Relaxed structures: Fm-3m TiN(100) on F-43m ThNiSn(100)

5 cells of TiN(100) on 2 of ThNiSn(100), with [031] along [001]; the film is strained by −2.2% and −2.2% in the plane and +1.0% along its normal. The learned potential PET-MAD placed the film on the substrate, for up to three pairs of terminations. DFT then relaxed up to 6 Å on each side of the interface, with the rest of the substrate held and the rest of the film rigid, and the same atoms of each slab alone.

The interface (30 N, 14 Ni, 14 Sn, 14 Th and 30 Ti atoms), relaxed in r2SCAN+rVV10:
102
Lattice="4.6261 4.6261 0 -4.6261 4.6261 0 0 0 48" pbc="T T F"
Ni -2.309 4.624 6.8
Sn 2.315 2.324 7.862
Th 0.04 4.629 7.945
Th 4.588 4.63 7.944
Sn 2.314 6.935 7.867
Ni 0.001 2.319 9.536
Ni 0.001 6.944 9.538
Sn 0.005 4.624 11.184
Sn 4.622 4.625 11.183
Th -2.313 6.938 11.162
Th 2.312 6.938 11.162
Ni -2.313 4.626 12.795
Ni 2.313 4.626 12.795
Th 0 0 14.43
Sn -2.313 2.313 14.43
Sn 2.313 2.313 14.43
Th 0 4.626 14.43
Ni 0 2.313 16.066
Ni 0 6.939 16.066
Sn 0 0 17.701
Th -2.313 2.313 17.701
Th 2.313 2.313 17.701
Sn 0 4.626 17.701
Ni -2.313 4.626 19.337
Ni 2.313 4.626 19.337
Th 0 0 20.972
Sn -2.313 2.313 20.972
Sn 2.313 2.313 20.972
Th 0 4.626 20.972
Ni 0 2.313 22.608
Ni 0 6.939 22.608
Th -2.307 6.926 24.216
Th 2.305 6.945 24.216
Sn -4.625 4.625 24.268
Sn -0.003 4.621 24.268
Ni 2.311 4.622 25.828
Ni -2.315 4.62 25.898
Sn 2.146 2.226 27.432
Sn -2.151 2.386 27.433
Th 0.157 4.846 27.565
Th -0.163 9.017 27.564
Ni -0.002 2.304 28.758
N 3.727 4.154 30.331
N 0.898 5.076 30.331
Ti 1.881 3.22 30.418
Ti 2.744 6.011 30.42
N -2.78 3.246 30.52
N -1.847 5.985 30.519
Ti 0 6.928 30.523
N 0 2.302 30.591
Ti -0.961 4.143 30.586
Ti -3.666 5.088 30.586
Ti 0 2.302 32.612
Ti -2.78 3.218 32.649
N 1.853 3.234 32.554
N -0.924 4.153 32.6
Ti 3.69 4.157 32.576
N -3.703 5.077 32.6
Ti 0.935 5.073 32.577
Ti -1.848 6.011 32.649
N 2.772 5.995 32.555
N 0 6.928 32.569
N 0 2.302 34.74
Ti 1.857 3.224 34.718
Ti -0.923 4.155 34.727
N 3.698 4.155 34.733
Ti -3.704 5.074 34.727
N 0.928 5.074 34.733
Ti 2.769 6.006 34.718
Ti 0 6.928 34.705
N -2.775 3.224 34.764
N -1.852 6.006 34.764
N 1.851 3.226 36.849
N -0.924 4.151 36.849
N -3.7 5.077 36.849
N 2.777 6.002 36.849
N 0.001 6.927 36.849
Ti 0 2.303 36.882
Ti -2.776 3.228 36.882
Ti 3.701 4.153 36.882
Ti 0.925 5.078 36.882
Ti -1.85 6.004 36.882
N -0.001 2.3 38.995
N -2.776 3.225 38.995
Ti 1.848 3.226 38.972
Ti -0.928 4.151 38.972
N 3.7 4.151 38.995
Ti -3.703 5.076 38.972
N 0.925 5.076 38.995
N -1.851 6.001 38.995
Ti 2.773 6.002 38.972
Ti -0.003 6.927 38.972
Ti -0.001 2.301 40.998
Ti -2.777 3.226 40.998
Ti 3.7 4.151 40.998
Ti 0.924 5.076 40.998
Ti -1.852 6.002 40.998
N 1.85 3.227 41.207
N -0.926 4.152 41.207
N -3.702 5.077 41.207
N 2.775 6.003 41.207
N -0.001 6.928 41.207

The strained slab of Fm-3m TiN(100) alone (30 N and 30 Ti atoms), relaxed in r2SCAN+rVV10:
60
Lattice="4.6261 4.6261 0 -4.6261 4.6261 0 0 0 24" pbc="T T F"
N 0 2.302 6.609
N -2.776 3.227 6.609
N 3.701 4.152 6.609
N 0.925 5.077 6.609
N -1.85 6.002 6.609
Ti 1.851 3.227 6.804
Ti -0.925 4.152 6.804
Ti -3.701 5.077 6.804
Ti 2.776 6.003 6.804
Ti 0 6.928 6.804
Ti 0 2.302 8.835
Ti -2.776 3.227 8.835
N 1.851 3.227 8.787
N -0.925 4.152 8.787
Ti 3.701 4.152 8.835
N -3.701 5.077 8.787
Ti 0.926 5.077 8.835
Ti -1.85 6.002 8.835
N 2.776 6.003 8.787
N 0 6.928 8.787
Ti 1.851 3.227 10.883
Ti -0.924 4.152 10.883
Ti -3.7 5.077 10.883
Ti 2.776 6.003 10.883
Ti 0.001 6.928 10.883
N 0.001 2.302 10.964
N -2.775 3.227 10.964
N 3.702 4.152 10.964
N 0.926 5.077 10.964
N -1.85 6.003 10.964
Ti 0 2.303 13.085
Ti -2.776 3.228 13.085
N 1.851 3.226 13.052
N -0.924 4.151 13.052
Ti 3.701 4.153 13.085
N -3.7 5.076 13.052
Ti 0.925 5.078 13.085
Ti -1.85 6.003 13.085
N 2.777 6.002 13.052
N 0.001 6.927 13.052
N -0.001 2.3 15.198
N -2.776 3.225 15.198
Ti 1.848 3.226 15.175
Ti -0.928 4.151 15.175
N 3.7 4.15 15.198
Ti -3.703 5.076 15.175
N 0.925 5.075 15.198
N -1.851 6.001 15.198
Ti 2.773 6.001 15.175
Ti -0.002 6.927 15.175
Ti -0.001 2.301 17.201
Ti -2.777 3.226 17.201
Ti 3.7 4.151 17.201
Ti 0.924 5.076 17.201
Ti -1.851 6.001 17.201
N 1.85 3.227 17.41
N -0.926 4.152 17.41
N -3.702 5.077 17.41
N 2.775 6.003 17.41
N -0.001 6.928 17.41
